Relaxed crystal structures

BaNbO3 (Cmcm), relaxed in r2SCAN+rVV10:
{"group": "Cmcm", "cell": {"a": 3.978, "b": 17.549, "c": 4.148}, "sites": [["Ba", "4c", 0, 0.3293, 0.25], ["Nb", "4c", 0, 0.0594, 0.25], ["O", "4c", 0, 0.936, 0.25], ["O", "4c", 0, 0.5628, 0.25], ["O", "4c", 0, 0.1765, 0.25]]}

BaNbO3 (Cmcm), relaxed in r2SCAN+rVV10:
{"group": "Cmcm", "cell": {"a": 4.06, "b": 66.469, "c": 4.111}, "sites": [["Ba", "4c", 0, 0.4547, 0.25], ["Ba", "4c", 0, 0.3924, 0.25], ["Ba", "4c", 0, 0.3313, 0.25], ["Ba", "4c", 0, 0.2709, 0.25], ["Nb", "4c", 0, 0.015, 0.25], ["Nb", "4c", 0, 0.0769, 0.25], ["Nb", "4c", 0, 0.1384, 0.25], ["Nb", "4c", 0, 0.1999, 0.25], ["O", "4c", 0, 0.9829, 0.25], ["O", "4c", 0, 0.9228, 0.25], ["O", "4c", 0, 0.8616, 0.25], ["O", "4c", 0, 0.8, 0.25], ["O", "4c", 0, 0.5167, 0.25], ["O", "4c", 0, 0.5772, 0.25], ["O", "4c", 0, 0.6384, 0.25], ["O", "4c", 0, 0.6999, 0.25], ["O", "4c", 0, 0.0468, 0.25], ["O", "4c", 0, 0.1074, 0.25], ["O", "4c", 0, 0.1694, 0.25], ["O", "4c", 0, 0.2308, 0.25]]}

RaNbO3 (Cmcm), relaxed in r2SCAN+rVV10:
{"group": "Cmcm", "cell": {"a": 4.095, "b": 67.543, "c": 4.154}, "sites": [["Ra", "4c", 0, 0.4548, 0.25], ["Ra", "4c", 0, 0.3929, 0.25], ["Ra", "4c", 0, 0.332, 0.25], ["Ra", "4c", 0, 0.2713, 0.25], ["Nb", "4c", 0, 0.0148, 0.25], ["Nb", "4c", 0, 0.0765, 0.25], ["Nb", "4c", 0, 0.1377, 0.25], ["Nb", "4c", 0, 0.1989, 0.25], ["O", "4c", 0, 0.9835, 0.25], ["O", "4c", 0, 0.9233, 0.25], ["O", "4c", 0, 0.8622, 0.25], ["O", "4c", 0, 0.8008, 0.25], ["O", "4c", 0, 0.5162, 0.25], ["O", "4c", 0, 0.5768, 0.25], ["O", "4c", 0, 0.6378, 0.25], ["O", "4c", 0, 0.6992, 0.25], ["O", "4c", 0, 0.0466, 0.25], ["O", "4c", 0, 0.1068, 0.25], ["O", "4c", 0, 0.1686, 0.25], ["O", "4c", 0, 0.2292, 0.25]]}

RaNbO3 (Amm2), no spin, relaxed in r2SCAN+rVV10:
{"group": "Amm2", "cell": {"a": 4.15, "b": 4.095, "c": 67.587}, "sites": [["Ra", "2b", 0.5, 0, 0.5452], ["Ra", "2b", 0.5, 0, 0.607], ["Ra", "2b", 0.5, 0, 0.6682], ["Ra", "2b", 0.5, 0, 0.7295], ["Ra", "2b", 0.5, 0, 0.7908], ["Ra", "2b", 0.5, 0, 0.8518], ["Ra", "2b", 0.5, 0, 0.9131], ["Ra", "2a", 0, 0, 0.4556], ["Nb", "2a", 0, 0, 0.0149], ["Nb", "2a", 0, 0, 0.0764], ["Nb", "2a", 0, 0, 0.1377], ["Nb", "2a", 0, 0, 0.1988], ["Nb", "2a", 0, 0, 0.2601], ["Nb", "2a", 0, 0, 0.3214], ["Nb", "2a", 0, 0, 0.3827], ["Nb", "2b", 0.5, 0, 0.9849], ["O", "2b", 0.5, 0, 0.0165], ["O", "2b", 0.5, 0, 0.0766], ["O", "2b", 0.5, 0, 0.1377], ["O", "2b", 0.5, 0, 0.1989], ["O", "2b", 0.5, 0, 0.2601], ["O", "2b", 0.5, 0, 0.3214], ["O", "2b", 0.5, 0, 0.3828], ["O", "2a", 0, 0, 0.516], ["O", "2a", 0, 0, 0.5767], ["O", "2a", 0, 0, 0.6377], ["O", "2a", 0, 0, 0.6989], ["O", "2a", 0, 0, 0.7601], ["O", "2a", 0, 0, 0.8214], ["O", "2a", 0, 0, 0.8828], ["O", "2a", 0, 0, 0.0466], ["O", "2a", 0, 0, 0.107], ["O", "2a", 0, 0, 0.1683], ["O", "2a", 0, 0, 0.2296], ["O", "2a", 0, 0, 0.2906], ["O", "2a", 0, 0, 0.3522], ["O", "2a", 0, 0, 0.4126], ["O", "2a", 0, 0, 0.9833], ["O", "2b", 0.5, 0, 0.4836], ["O", "2b", 0.5, 0, 0.9541]]}

RaNbO3 (Amm2), relaxed in r2SCAN+rVV10:
{"group": "Amm2", "cell": {"a": 4.15, "b": 4.096, "c": 67.584}, "sites": [["Ra", "2b", 0.5, 0, 0.5452], ["Ra", "2b", 0.5, 0, 0.607], ["Ra", "2b", 0.5, 0, 0.6683], ["Ra", "2b", 0.5, 0, 0.7295], ["Ra", "2b", 0.5, 0, 0.7908], ["Ra", "2b", 0.5, 0, 0.8518], ["Ra", "2b", 0.5, 0, 0.9131], ["Ra", "2a", 0, 0, 0.4556], ["Nb", "2a", 0, 0, 0.0149], ["Nb", "2a", 0, 0, 0.0764], ["Nb", "2a", 0, 0, 0.1377], ["Nb", "2a", 0, 0, 0.1988], ["Nb", "2a", 0, 0, 0.2601], ["Nb", "2a", 0, 0, 0.3214], ["Nb", "2a", 0, 0, 0.3827], ["Nb", "2b", 0.5, 0, 0.9849], ["O", "2b", 0.5, 0, 0.0165], ["O", "2b", 0.5, 0, 0.0767], ["O", "2b", 0.5, 0, 0.1377], ["O", "2b", 0.5, 0, 0.1989], ["O", "2b", 0.5, 0, 0.2601], ["O", "2b", 0.5, 0, 0.3214], ["O", "2b", 0.5, 0, 0.3828], ["O", "2a", 0, 0, 0.516], ["O", "2a", 0, 0, 0.5767], ["O", "2a", 0, 0, 0.6377], ["O", "2a", 0, 0, 0.6989], ["O", "2a", 0, 0, 0.7601], ["O", "2a", 0, 0, 0.8214], ["O", "2a", 0, 0, 0.8828], ["O", "2a", 0, 0, 0.0466], ["O", "2a", 0, 0, 0.107], ["O", "2a", 0, 0, 0.1683], ["O", "2a", 0, 0, 0.2296], ["O", "2a", 0, 0, 0.2906], ["O", "2a", 0, 0, 0.3522], ["O", "2a", 0, 0, 0.4126], ["O", "2a", 0, 0, 0.9834], ["O", "2b", 0.5, 0, 0.4836], ["O", "2b", 0.5, 0, 0.9541]]}

RaNbO3 (Cmcm), no spin, relaxed in r2SCAN+rVV10:
{"group": "Cmcm", "cell": {"a": 4.096, "b": 67.56, "c": 4.153}, "sites": [["Ra", "4c", 0, 0.0453, 0.25], ["Ra", "4c", 0, 0.107, 0.25], ["Ra", "4c", 0, 0.1681, 0.25], ["Ra", "4c", 0, 0.2287, 0.25], ["Nb", "4c", 0, 0.301, 0.25], ["Nb", "4c", 0, 0.3622, 0.25], ["Nb", "4c", 0, 0.4235, 0.25], ["Nb", "4c", 0, 0.485, 0.25], ["O", "4c", 0, 0.2708, 0.25], ["O", "4c", 0, 0.3313, 0.25], ["O", "4c", 0, 0.3931, 0.25], ["O", "4c", 0, 0.4534, 0.25], ["O", "4c", 0, 0.5164, 0.25], ["O", "4c", 0, 0.5767, 0.25], ["O", "4c", 0, 0.6378, 0.25], ["O", "4c", 0, 0.6992, 0.25], ["O", "4c", 0, 0.8008, 0.25], ["O", "4c", 0, 0.8622, 0.25], ["O", "4c", 0, 0.9232, 0.25], ["O", "4c", 0, 0.9837, 0.25]]}

RaNbO3 (P63/mmc), relaxed in r2SCAN+rVV10:
{"group": "P6_3/mmc", "cell": {"a": 5.96, "c": 14.179}, "sites": [["Ra", "2b", 0, 0, 0.25], ["Ra", "4f", "1/3", "2/3", 0.0948], ["Nb", "2a", 0, 0, 0], ["Nb", "4f", "1/3", "2/3", 0.8411], ["O", "6h", 0.5088, 0.0176, 0.25], ["O", "12k", 0.8352, 0.6704, 0.0808]]}

RaNbO3 (P63/mmc), relaxed in r2SCAN+rVV10:
{"group": "P6_3/mmc", "cell": {"a": 6.039, "c": 9.456}, "sites": [["Ra", "2a", 0, 0, 0], ["Ra", "2c", "1/3", "2/3", 0.25], ["Nb", "4f", "1/3", "2/3", 0.6188], ["O", "6g", 0.5, 0, 0], ["O", "6h", 0.8241, 0.6482, 0.25]]}
